Relaxed structures from a DFT study of Ga on Si's site at the 90° Shockley partial in Si (Fd-3m)

They can include metastable forms and reference structures, such as a clean host or a free molecule. Learned potentials proposed many of the starting structures, and made any amorphous part.

The defect in the dipole's cell (GaSi575, charge -1), relaxed in r2SCAN:
576
Lattice="18.8433 -18.9121 -0.0004 21.0148 18.9121 -0.0003 0 0 15.3992" pbc="T T T"
Si 16.456 -12.99 0.05
Si 23.083 -12.992 0.045
Si 18.67 -12.202 0.041
Si 25.255 -12.158 0.036
Si 11.929 -9.85 0.034
Si 14.168 -9.048 0
Si 9.705 -5.787 0.048
Si 30.714 5.796 0.049
Si 26.255 9.056 0
Si 28.494 9.858 0.033
Si 15.168 12.165 0.035
Si 21.751 12.213 0.039
Si 17.338 13.007 0.043
Si 23.967 12.999 0.049
Si 21.006 -16.152 0.104
Si 16.554 -15.35 0.097
Si 7.474 -6.655 0.052
Si 9.695 -3.371 0.068
Si 31.772 -2.873 0.109
Si 5.065 -2.747 0.11
Si 35.359 2.755 0.108
Si 8.648 2.897 0.128
Si 30.726 3.383 0.066
Si 4.339 3.568 0.103
Si 32.948 6.663 0.051
Si 17.235 15.361 0.094
Si 23.868 15.359 0.094
Si 19.415 16.163 0.104
Si 37.955 -0.391 0.203
Si 2.481 0.403 0.196
Si 4.738 -0.392 0.263
Si 35.702 0.401 0.261
Si 31.334 -0.593 0.535
Si 9.091 0.619 0.533
Si 29.06 -0.611 1.425
Si 11.36 0.629 1.422
Si 15.744 -0.396 1.688
Si 18.007 0.394 1.75
Si 24.666 0.405 1.699
Si 26.371 -5.921 1.841
Si 26.434 -3.583 1.801
Si 13.148 -3.473 1.823
Si 19.9 -3.541 1.825
Si 28.649 -2.895 1.782
Si 15.449 -2.741 1.816
Si 22.136 -2.735 1.815
Si 22.408 -0.385 1.757
Si 18.287 2.743 1.812
Si 24.973 2.75 1.82
Si 11.777 2.911 1.782
Si 20.524 3.55 1.824
Si 27.275 3.483 1.825
Si 13.991 3.597 1.8
Si 14.054 5.935 1.84
Si 15.294 -9.839 1.93
Si 21.948 -9.843 1.917
Si 28.521 -9.796 1.862
Si 17.525 -9.054 1.917
Si 24.143 -9.036 1.906
Si 30.737 -6.784 1.856
Si 17.559 -6.691 1.874
Si 24.166 -6.692 1.864
Si 13.084 -5.853 1.879
Si 19.792 -5.9 1.865
Si 20.632 5.91 1.864
Si 27.338 5.864 1.881
Si 16.261 6.702 1.863
Si 22.865 6.701 1.874
Si 9.687 6.8 1.858
Si 16.282 9.045 1.905
Si 22.898 9.064 1.916
Si 11.905 9.812 1.863
Si 25.13 9.848 1.929
Si 18.477 9.856 1.915
Si 17.697 -16.142 2.028
Si 19.893 -15.349 2.022
Si 13.09 -13.019 1.982
Si 19.787 -12.993 1.972
Si 15.317 -12.21 1.968
Si 21.984 -12.198 1.963
Si 10.814 -9.024 1.959
Si 10.826 -6.62 1.961
Si 32.916 -5.976 1.961
Si 6.317 -5.885 1.982
Si 32.85 -3.643 2.023
Si 6.244 -3.513 2.022
Si 34.983 -2.756 2.033
Si 8.465 -2.648 2.03
Si 31.957 2.655 2.025
Si 5.439 2.769 2.038
Si 34.179 3.52 2.018
Si 7.568 3.661 2.04
Si 7.509 5.993 1.967
Si 29.596 6.633 1.961
Si 29.608 9.036 1.961
Si 18.438 12.211 1.96
Si 25.105 12.219 1.968
Si 20.637 13.004 1.971
Si 20.531 15.36 2.019
Si 22.73 16.152 2.028
Si 1.417 -0.398 2.119
Si 39.026 0.411 2.118
Si 34.62 -0.408 2.205
Si 5.807 0.422 2.211
Si 8.087 -0.31 2.392
Si 32.334 0.317 2.397
Si 12.374 -0.304 3.417
Si 28.052 0.312 3.424
Si 25.755 -0.394 3.593
Si 14.668 0.406 3.587
Si 29.65 -3.742 3.733
Si 16.552 -3.539 3.748
Si 23.205 -3.528 3.743
Si 18.813 -2.751 3.746
Si 25.427 -2.738 3.719
Si 12.024 -2.645 3.739
Si 19.08 -0.399 3.684
Si 21.334 0.409 3.686
Si 14.998 2.749 3.716
Si 28.399 2.655 3.741
Si 21.609 2.76 3.746
Si 17.222 3.537 3.74
Si 10.774 3.759 3.733
Si 18.639 -9.841 3.847
Si 25.227 -9.822 3.835
Si 20.853 -9.048 3.837
Si 27.424 -9.046 3.79
Si 14.197 -6.667 3.808
Si 20.886 -6.689 3.795
Si 27.427 -6.726 3.77
Si 29.646 -6.048 3.771
Si 16.452 -5.901 3.794
Si 23.1 -5.885 3.784
Si 23.872 3.548 3.75
Si 17.326 5.893 3.782
Si 23.971 5.912 3.795
Si 10.78 6.064 3.771
Si 13 6.741 3.77
Si 19.54 6.7 3.793
Si 26.226 6.678 3.81
Si 13.002 9.062 3.789
Si 19.571 9.059 3.835
Si 15.199 9.837 3.833
Si 21.786 9.852 3.847
Si 16.554 -15.35 3.944
Si 16.455 -12.989 3.899
Si 23.084 -12.99 3.895
Si 18.671 -12.202 3.891
Si 25.256 -12.156 3.886
Si 11.929 -9.849 3.883
Si 14.168 -9.048 3.85
Si 7.473 -6.652 3.903
Si 9.705 -5.786 3.898
Si 9.695 -3.37 3.918
Si 30.731 3.38 3.914
Si 30.717 5.797 3.896
Si 32.949 6.664 3.901
Si 26.254 9.059 3.851
Si 28.493 9.862 3.883
Si 15.167 12.172 3.881
Si 21.753 12.212 3.889
Si 17.34 13.005 3.892
Si 23.968 12.999 3.899
Si 17.238 15.357 3.949
Si 23.87 15.359 3.944
Si 21.01 -16.151 3.955
Si 31.779 -2.885 3.97
Si 5.067 -2.747 3.96
Si 37.947 -0.391 4.044
Si 2.49 0.404 4.047
Si 35.358 2.757 3.957
Si 8.648 2.898 3.978
Si 4.342 3.569 3.953
Si 19.416 16.163 3.952
Si 4.744 -0.391 4.113
Si 35.687 0.4 4.108
Si 31.335 -0.607 4.381
Si 9.09 0.619 4.383
Si 29.066 -0.614 5.282
Si 11.36 0.629 5.272
Si 15.742 -0.395 5.538
Si 24.682 0.404 5.544
Si 28.652 -2.897 5.637
Si 22.417 -0.384 5.602
Si 18.003 0.395 5.601
Si 11.777 2.91 5.632
Si 13.992 3.596 5.649
Si 28.521 -9.795 5.713
Si 30.738 -6.784 5.709
Si 17.56 -6.69 5.724
Si 24.167 -6.691 5.714
Si 13.084 -5.853 5.728
Si 19.793 -5.899 5.715
Si 26.373 -5.921 5.692
Si 26.436 -3.582 5.652
Si 13.148 -3.472 5.672
Si 19.902 -3.54 5.674
Si 15.449 -2.741 5.667
Si 22.139 -2.734 5.665
Si 18.286 2.744 5.663
Si 24.976 2.751 5.668
Si 27.278 3.481 5.676
Si 20.522 3.551 5.675
Si 14.054 5.935 5.69
Si 20.631 5.91 5.715
Si 27.339 5.863 5.729
Si 16.261 6.701 5.71
Si 22.865 6.701 5.725
Si 9.687 6.8 5.708
Si 11.905 9.812 5.713
Si 13.091 -13.017 5.832
Si 19.787 -12.992 5.822
Si 15.318 -12.209 5.818
Si 21.984 -12.197 5.813
Si 15.294 -9.838 5.779
Si 21.949 -9.842 5.766
Si 17.526 -9.054 5.767
Si 10.814 -9.023 5.809
Si 24.144 -9.035 5.756
Si 10.826 -6.619 5.81
Si 32.918 -5.979 5.813
Si 6.317 -5.884 5.834
Si 7.509 5.993 5.817
Si 29.596 6.635 5.807
Si 16.283 9.044 5.751
Si 29.608 9.038 5.807
Si 22.897 9.065 5.767
Si 25.129 9.848 5.781
Si 18.477 9.855 5.765
Si 18.439 12.21 5.811
Si 25.105 12.219 5.819
Si 20.638 13.004 5.82
Si 17.696 -16.141 5.876
Si 19.893 -15.348 5.871
Si 32.855 -3.646 5.886
Si 6.244 -3.512 5.873
Si 34.985 -2.756 5.885
Si 8.465 -2.648 5.88
Si 31.958 2.657 5.876
Si 5.44 2.769 5.889
Si 34.18 3.522 5.869
Si 7.568 3.662 5.891
Si 20.532 15.36 5.869
Si 22.73 16.153 5.876
Si 1.416 -0.398 5.962
Si 39.025 0.411 5.959
Si 34.62 -0.407 6.058
Si 5.807 0.422 6.063
Si 8.087 -0.31 6.243
Si 32.334 0.316 6.237
Si 12.374 -0.304 7.268
Si 28.06 0.31 7.287
Si 25.761 -0.393 7.444
Si 14.667 0.406 7.438
Si 19.082 -0.399 7.53
Si 21.337 0.409 7.531
Si 27.424 -9.046 7.64
Si 20.887 -6.688 7.644
Si 27.428 -6.725 7.621
Si 29.647 -6.046 7.623
Si 16.453 -5.901 7.644
Si 23.101 -5.884 7.634
Si 29.655 -3.74 7.589
Si 16.552 -3.538 7.597
Si 23.207 -3.527 7.593
Si 18.814 -2.75 7.595
Si 25.43 -2.738 7.571
Si 12.024 -2.645 7.59
Si 14.998 2.75 7.566
Si 28.404 2.656 7.593
Si 21.61 2.76 7.595
Si 17.221 3.54 7.591
Si 23.873 3.547 7.599
Si 10.774 3.759 7.583
Si 17.325 5.896 7.633
Si 23.972 5.91 7.644
Si 10.78 6.063 7.621
Si 12.999 6.742 7.62
Si 19.539 6.701 7.644
Si 13.001 9.062 7.64
Si 16.457 -12.987 7.749
Si 23.083 -12.991 7.744
Si 18.671 -12.2 7.74
Si 25.256 -12.157 7.736
Si 11.93 -9.847 7.732
Si 18.64 -9.84 7.697
Si 25.227 -9.823 7.685
Si 14.169 -9.046 7.7
Si 20.854 -9.047 7.686
Si 14.198 -6.666 7.658
Si 9.705 -5.787 7.748
Si 30.717 5.803 7.742
Si 26.228 6.675 7.66
Si 19.57 9.06 7.686
Si 26.255 9.056 7.701
Si 15.201 9.829 7.679
Si 21.785 9.853 7.697
Si 28.494 9.859 7.734
Si 15.171 12.16 7.728
Si 21.751 12.213 7.74
Si 17.34 13.005 7.742
Si 23.967 13 7.75
Si 21.006 -16.151 7.805
Si 16.555 -15.347 7.793
Si 7.474 -6.654 7.753
Si 9.695 -3.37 7.769
Si 31.783 -2.88 7.828
Si 5.065 -2.747 7.811
Si 35.36 2.759 7.807
Si 8.648 2.897 7.828
Si 30.733 3.394 7.761
Si 4.339 3.568 7.803
Si 32.95 6.667 7.751
Si 17.238 15.358 7.803
Si 23.868 15.36 7.795
Si 19.416 16.163 7.801
Si 37.954 -0.39 7.886
Si 2.48 0.403 7.897
Si 4.738 -0.391 7.963
Si 35.704 0.404 7.952
Si 31.351 -0.597 8.231
Si 9.091 0.619 8.234
Si 29.083 -0.615 9.145
Si 11.36 0.629 9.123
Si 15.744 -0.395 9.387
Si 22.415 -0.384 9.449
Si 18.007 0.395 9.45
Si 24.677 0.403 9.391
Si 26.373 -5.921 9.542
Si 26.441 -3.581 9.504
Si 13.149 -3.472 9.522
Si 19.903 -3.539 9.523
Si 28.657 -2.897 9.494
Si 15.45 -2.74 9.516
Si 22.139 -2.734 9.513
Si 18.287 2.744 9.512
Si 24.977 2.748 9.517
Si 11.777 2.911 9.482
Si 27.279 3.476 9.528
Si 13.992 3.597 9.5
Si 20.524 3.55 9.524
Si 14.054 5.936 9.54
Si 15.297 -9.834 9.629
Si 21.948 -9.843 9.616
Si 28.52 -9.797 9.563
Si 17.528 -9.051 9.617
Si 24.143 -9.036 9.606
Si 30.736 -6.782 9.563
Si 17.562 -6.689 9.574
Si 24.168 -6.691 9.564
Si 13.085 -5.853 9.578
Si 19.794 -5.898 9.564
Si 20.632 5.91 9.564
Si 27.341 5.858 9.58
Si 16.26 6.705 9.563
Si 22.865 6.701 9.574
Si 9.686 6.799 9.558
Si 16.28 9.048 9.605
Si 22.897 9.064 9.617
Si 11.903 9.813 9.563
Si 25.13 9.848 9.63
Si 18.476 9.858 9.616
Si 17.692 -16.141 9.727
Si 19.889 -15.349 9.721
Si 13.097 -13.01 9.682
Si 19.785 -12.993 9.672
Si 15.321 -12.203 9.668
Si 21.983 -12.198 9.663
Si 10.814 -9.025 9.659
Si 10.827 -6.62 9.66
Si 32.922 -5.992 9.654
Si 6.317 -5.886 9.683
Si 32.856 -3.669 9.735
Si 6.243 -3.513 9.722
Si 34.976 -2.75 9.731
Si 8.464 -2.648 9.73
Si 31.967 2.67 9.706
Si 5.438 2.768 9.738
Si 34.181 3.534 9.716
Si 7.567 3.661 9.74
Si 7.507 5.992 9.667
Si 29.599 6.628 9.661
Si 29.61 9.033 9.659
Si 18.436 12.213 9.663
Si 25.105 12.219 9.668
Si 20.635 13.006 9.671
Si 20.528 15.362 9.72
Si 22.727 16.153 9.727
Si 1.406 -0.398 9.815
Si 39.011 0.409 9.814
Si 34.621 -0.395 9.886
Si 5.805 0.422 9.912
Si 8.085 -0.311 10.092
Si 32.36 0.348 10.068
Si 12.375 -0.304 11.117
Si 28.061 0.299 11.151
Si 25.762 -0.392 11.287
Si 14.669 0.406 11.288
Si 29.657 -3.744 11.447
Si 16.553 -3.538 11.447
Si 23.207 -3.528 11.441
Si 18.815 -2.75 11.444
Si 25.429 -2.737 11.42
Si 12.024 -2.645 11.439
Si 19.084 -0.399 11.381
Si 21.34 0.408 11.381
Si 28.407 2.645 11.441
Si 14.999 2.75 11.416
Si 21.612 2.76 11.445
Si 17.221 3.54 11.44
Si 23.875 3.546 11.448
Si 10.774 3.759 11.433
Si 18.639 -9.841 11.547
Si 25.223 -9.828 11.535
Si 27.418 -9.052 11.49
Si 14.169 -9.047 11.55
Si 20.853 -9.048 11.536
Si 14.198 -6.666 11.508
Si 20.886 -6.689 11.494
Si 27.422 -6.735 11.471
Si 29.634 -6.046 11.474
Si 16.453 -5.9 11.494
Si 23.1 -5.885 11.484
Si 17.325 5.896 11.482
Si 23.973 5.91 11.494
Si 10.78 6.064 11.471
Si 12.999 6.743 11.469
Si 19.539 6.701 11.493
Si 26.228 6.675 11.508
Si 13.001 9.063 11.49
Si 19.57 9.06 11.535
Si 26.255 9.056 11.55
Si 15.198 9.838 11.535
Si 21.785 9.853 11.546
Si 16.549 -15.35 11.644
Si 16.455 -12.989 11.599
Si 23.081 -12.994 11.594
Si 18.67 -12.202 11.591
Si 25.253 -12.161 11.585
Si 11.93 -9.85 11.583
Si 7.474 -6.656 11.602
Si 9.705 -5.787 11.597
Si 9.695 -3.371 11.618
Si 31.782 -2.893 11.649
Si 30.74 3.369 11.613
Si 30.721 5.786 11.595
Si 32.949 6.664 11.601
Si 28.495 9.858 11.583
Si 15.165 12.172 11.585
Si 21.75 12.213 11.589
Si 17.336 13.011 11.592
Si 23.966 12.999 11.599
Si 17.231 15.366 11.65
Si 23.867 15.359 11.644
Si 21.005 -16.152 11.654
Si 5.064 -2.748 11.66
Si 37.933 -0.389 11.746
Si 2.479 0.402 11.746
Si 35.352 2.759 11.656
Si 8.648 2.897 11.678
Si 4.338 3.566 11.652
Si 19.41 16.166 11.653
Si 4.737 -0.392 11.812
Si 35.672 0.401 11.808
Ga 31.352 -0.578 12.074
Si 9.09 0.619 12.083
Si 29.058 -0.602 13.03
Si 11.36 0.629 12.972
Si 15.745 -0.395 13.237
Si 24.681 0.402 13.239
Si 28.634 -2.881 13.335
Si 22.418 -0.385 13.3
Si 18.007 0.395 13.299
Si 11.777 2.911 13.332
Si 13.991 3.597 13.349
Si 28.52 -9.796 13.412
Si 30.737 -6.782 13.407
Si 17.561 -6.69 13.424
Si 24.162 -6.698 13.414
Si 13.085 -5.853 13.428
Si 19.794 -5.899 13.414
Si 26.364 -5.928 13.39
Si 26.433 -3.593 13.352
Si 13.149 -3.473 13.372
Si 19.903 -3.54 13.373
Si 15.45 -2.741 13.366
Si 22.139 -2.735 13.363
Si 18.288 2.744 13.362
Si 24.978 2.748 13.366
Si 20.524 3.55 13.373
Si 27.281 3.478 13.371
Si 14.054 5.936 13.389
Si 20.632 5.91 13.413
Si 27.341 5.859 13.428
Si 16.26 6.704 13.412
Si 22.865 6.7 13.423
Si 9.686 6.8 13.408
Si 11.903 9.814 13.413
Si 13.094 -13.016 13.531
Si 19.784 -12.995 13.522
Si 15.319 -12.206 13.519
Si 21.981 -12.2 13.513
Si 15.296 -9.836 13.479
Si 21.945 -9.847 13.466
Si 17.527 -9.053 13.467
Si 10.814 -9.026 13.509
Si 24.139 -9.04 13.455
Si 10.827 -6.621 13.51
Si 32.918 -5.977 13.52
Si 6.317 -5.886 13.532
Si 7.507 5.992 13.516
Si 29.599 6.626 13.507
Si 16.281 9.048 13.454
Si 29.61 9.031 13.508
Si 22.897 9.064 13.466
Si 25.13 9.847 13.479
Si 18.476 9.858 13.465
Si 18.436 12.213 13.51
Si 25.105 12.219 13.518
Si 20.635 13.006 13.52
Si 17.691 -16.142 13.577
Si 19.889 -15.351 13.571
Si 32.845 -3.649 13.567
Si 6.243 -3.513 13.571
Si 34.972 -2.745 13.585
Si 8.464 -2.648 13.579
Si 31.966 2.66 13.589
Si 5.438 2.768 13.588
Si 34.18 3.526 13.572
Si 7.566 3.661 13.59
Si 20.529 15.362 13.569
Si 22.727 16.153 13.577
Si 1.407 -0.399 13.664
Si 39.014 0.409 13.663
Si 34.61 -0.394 13.772
Si 5.805 0.421 13.761
Si 8.085 -0.311 13.942
Si 32.349 0.35 13.983
Si 12.375 -0.304 14.967
Si 28.017 0.31 14.98
Si 14.669 0.406 15.137
Si 19.084 -0.399 15.23
Si 25.737 -0.394 15.154
Si 21.34 0.408 15.231
Si 27.422 -9.047 15.339
Si 20.884 -6.69 15.345
Si 27.426 -6.727 15.319
Si 29.644 -6.044 15.32
Si 16.452 -5.901 15.343
Si 23.098 -5.886 15.334
Si 29.644 -3.739 15.277
Si 16.553 -3.538 15.297
Si 23.203 -3.53 15.293
Si 18.814 -2.751 15.294
Si 25.423 -2.741 15.267
Si 12.024 -2.645 15.289
Si 14.999 2.75 15.266
Si 28.394 2.651 15.294
Si 21.612 2.759 15.294
Si 17.221 3.539 15.29
Si 23.874 3.546 15.297
Si 10.774 3.759 15.283
Si 17.325 5.896 15.332
Si 23.973 5.91 15.343
Si 10.78 6.064 15.321
Si 12.999 6.742 15.319
Si 19.54 6.701 15.343
Si 13.002 9.062 15.339
Si 18.638 -9.842 15.397
Si 25.226 -9.824 15.385
Si 20.852 -9.049 15.386
Si 14.198 -6.667 15.358
Si 26.228 6.675 15.357
Si 19.57 9.06 15.384
Si 15.2 9.833 15.386
Si 21.785 9.852 15.396
